Relaxed point defects in GaAl2P3 (Cc)

Each is one defect in a periodic cell, named by the atoms that it adds and removes. Nearby atoms may have rearranged, and its site needn't be the most stable one. Unless it was free, the lattice is the bulk crystal's, which may come from another functional.

V in place of one Al atom (Al15Ga8P24V, charge -4, atomic moments summing to 2.7 μB), relaxed in r2SCAN:
48
Lattice="-5.586 -5.8029 6.3171 -5.586 5.8029 6.3171 -7.8172 -5.8029 -6.3187" pbc="T T T"
Ga -8.887 -6.792 -3.143
P -10.034 -4.83 -2.4
P -6.723 -2.829 -2.363
Ga -13.348 -10.639 -0.035
Al -13.37 -6.774 -0.002
Ga -10.051 -4.834 -0.011
Al -13.385 -2.899 0.002
Al -6.71 -2.881 -0.039
Al -3.34 -0.98 0.003
Al -10.058 -0.934 -0.007
P -11.155 -6.771 0.79
P -7.812 -4.831 0.771
P -11.162 -2.892 0.784
P -4.482 -2.91 0.771
P -7.848 -0.97 0.819
P -1.114 -0.957 0.773
Al -14.484 -8.695 3.146
Al -7.848 -4.833 3.138
Al -4.466 -2.898 3.134
Ga -11.183 -6.766 3.183
Al -14.519 -4.832 3.189
Al -11.194 -2.87 3.17
Ga -7.831 -0.934 3.217
V -11.208 0.999 3.163
Al -4.429 0.973 3.16
Al -7.853 2.853 3.194
P -15.654 -6.776 3.918
P -8.934 -6.77 3.945
P -5.62 -4.828 3.89
P -15.672 -2.9 3.926
P -8.964 -2.906 3.942
P -5.544 -0.956 3.947
P -5.59 2.894 3.947
P -12.301 -4.812 3.951
P -12.277 -0.992 3.96
P -8.964 0.959 3.976
Ga -12.302 -4.847 6.329
Al -15.649 -2.934 6.312
Al -8.932 -2.899 6.314
Al -12.304 -0.991 6.283
Ga -8.905 0.948 6.317
P -16.75 -4.831 7.069
P -10.043 -4.835 7.106
P -13.428 -2.91 7.133
P -6.701 -2.904 7.081
P -10.081 -0.975 7.089
P -6.655 0.968 7.133
Ga -10.061 -0.974 9.458

V in place of one Al atom (Al15Ga8P24V, charge -3, atomic moments summing to 2.9 μB), relaxed in r2SCAN:
48
Lattice="-5.586 -5.8029 6.3171 -5.586 5.8029 6.3171 -7.8172 -5.8029 -6.3187" pbc="T T T"
Ga -8.901 -6.795 -3.155
P -10.04 -4.836 -2.398
P -6.717 -2.854 -2.364
Ga -13.35 -10.64 -0.031
Al -13.377 -6.778 0.007
Ga -10.055 -4.833 -0.017
Al -13.385 -2.894 0.005
Al -6.711 -2.882 -0.04
Al -3.346 -0.975 -0.004
Al -10.062 -0.937 -0.013
P -11.156 -6.771 0.796
P -7.819 -4.829 0.775
P -11.16 -2.894 0.788
P -4.479 -2.909 0.778
P -7.839 -0.967 0.81
P -1.116 -0.956 0.774
Al -14.478 -8.7 3.149
Al -7.846 -4.829 3.135
Al -4.474 -2.908 3.142
Ga -11.195 -6.775 3.189
Al -14.512 -4.832 3.178
Al -11.2 -2.866 3.172
Ga -7.821 -0.928 3.191
V -11.192 0.973 3.163
Al -4.448 0.973 3.168
Al -7.835 2.868 3.186
P -15.647 -6.778 3.917
P -8.936 -6.768 3.945
P -5.622 -4.834 3.899
P -15.668 -2.905 3.93
P -8.955 -2.895 3.943
P -12.293 -4.817 3.955
P -12.307 -1.001 3.963
P -5.552 -0.966 3.956
P -8.934 0.968 3.969
P -5.579 2.904 3.951
Ga -12.302 -4.838 6.327
Al -15.648 -2.928 6.315
Al -8.934 -2.893 6.311
Al -12.31 -0.983 6.284
Ga -8.905 0.961 6.304
P -16.748 -4.834 7.069
P -10.05 -4.835 7.112
P -13.422 -2.907 7.134
P -6.702 -2.912 7.089
P -10.074 -0.964 7.089
P -6.661 0.967 7.131
Ga -10.059 -0.961 9.459

V in place of one Al atom (Al15Ga8P24V, charge -1, atomic moments summing to 2.3 μB), relaxed in r2SCAN:
48
Lattice="-5.586 -5.8029 6.3171 -5.586 5.8029 6.3171 -7.8172 -5.8029 -6.3187" pbc="T T T"
Ga -8.927 -6.782 -3.168
P -10.044 -4.832 -2.392
P -6.708 -2.82 -2.367
Ga -13.367 -10.639 -0.019
Al -10.066 -8.714 -0.004
Al -13.395 -6.774 0
Ga -10.049 -4.832 -0.018
Al -13.397 -2.896 0.001
Al -6.706 -2.876 -0.012
Al -3.354 -0.97 -0.01
Al -10.068 -0.948 -0.002
P -11.162 -6.76 0.784
P -7.812 -4.832 0.776
P -11.165 -2.904 0.785
P -4.471 -2.906 0.784
P -7.833 -0.959 0.8
P -1.121 -0.956 0.772
Al -14.506 -8.689 3.149
Al -7.824 -4.831 3.144
Al -4.464 -2.905 3.149
Ga -11.171 -6.741 3.16
Al -14.516 -4.83 3.161
Al -11.169 -2.916 3.158
Ga -7.813 -0.945 3.179
V -11.24 0.955 3.207
Al -4.462 0.973 3.158
Al -7.826 2.883 3.174
P -15.636 -6.766 3.938
P -8.931 -6.765 3.94
P -12.291 -4.828 3.95
P -5.594 -4.836 3.926
P -15.645 -2.9 3.939
P -8.935 -2.9 3.941
P -8.946 0.965 3.933
P -12.303 -1.058 3.965
P -5.563 -0.97 3.951
P -5.58 2.908 3.951
Ga -12.298 -4.835 6.318
Al -8.936 -2.897 6.309
Al -12.297 -0.991 6.315
Ga -8.925 0.966 6.289
P -16.745 -4.829 7.108
P -10.053 -4.834 7.105
P -13.423 -2.911 7.122
P -6.704 -2.91 7.094
P -10.057 -0.962 7.098
P -6.697 0.967 7.108
Ga -10.05 -0.964 9.468

V in place of one Al atom (Al15Ga8P24V, charge +1, atomic moments summing to 1 μB), relaxed in r2SCAN:
48
Lattice="-5.586 -5.8029 6.3171 -5.586 5.8029 6.3171 -7.8172 -5.8029 -6.3187" pbc="T T T"
Ga -8.923 -6.78 -3.172
P -10.063 -4.777 -2.361
P -6.704 -2.897 -2.416
Ga -13.381 -10.684 -0.009
Al -10.048 -8.698 -0.007
Al -13.393 -6.743 -0.004
Ga -10.039 -4.821 0.036
Al -13.406 -2.903 0.015
Al -6.717 -2.897 0.005
Al -10.042 -0.995 0.022
Al -3.364 -0.97 -0.007
P -11.164 -6.763 0.773
P -7.809 -4.837 0.79
P -11.174 -2.908 0.81
P -4.484 -2.905 0.771
P -7.815 -0.961 0.787
P -1.133 -0.971 0.786
V -14.497 -8.713 3.131
Ga -11.151 -6.729 3.143
Al -4.48 -2.901 3.148
Al -11.161 0.935 3.134
Al -4.499 0.989 3.147
Al -14.522 -4.835 3.154
Al -7.82 -4.83 3.159
Al -11.165 -2.907 3.181
Ga -7.815 -0.96 3.159
Al -7.835 2.897 3.152
P -15.656 -6.845 3.947
P -8.932 -6.767 3.945
P -5.583 -4.838 3.944
P -15.656 -2.896 3.946
P -12.289 -0.969 3.949
P -5.578 -0.965 3.95
P -8.942 0.963 3.945
P -12.297 -4.838 3.95
P -8.924 -2.895 3.961
P -5.612 2.902 3.965
Ga -12.291 -4.831 6.319
Al -8.953 -2.897 6.33
Al -12.295 -0.975 6.315
Ga -8.944 0.967 6.313
P -16.74 -4.843 7.083
P -10.057 -4.836 7.103
P -13.411 -2.905 7.105
P -6.675 -2.915 7.113
P -10.063 -0.962 7.101
P -6.715 0.968 7.112
Ga -10.095 -0.985 9.463
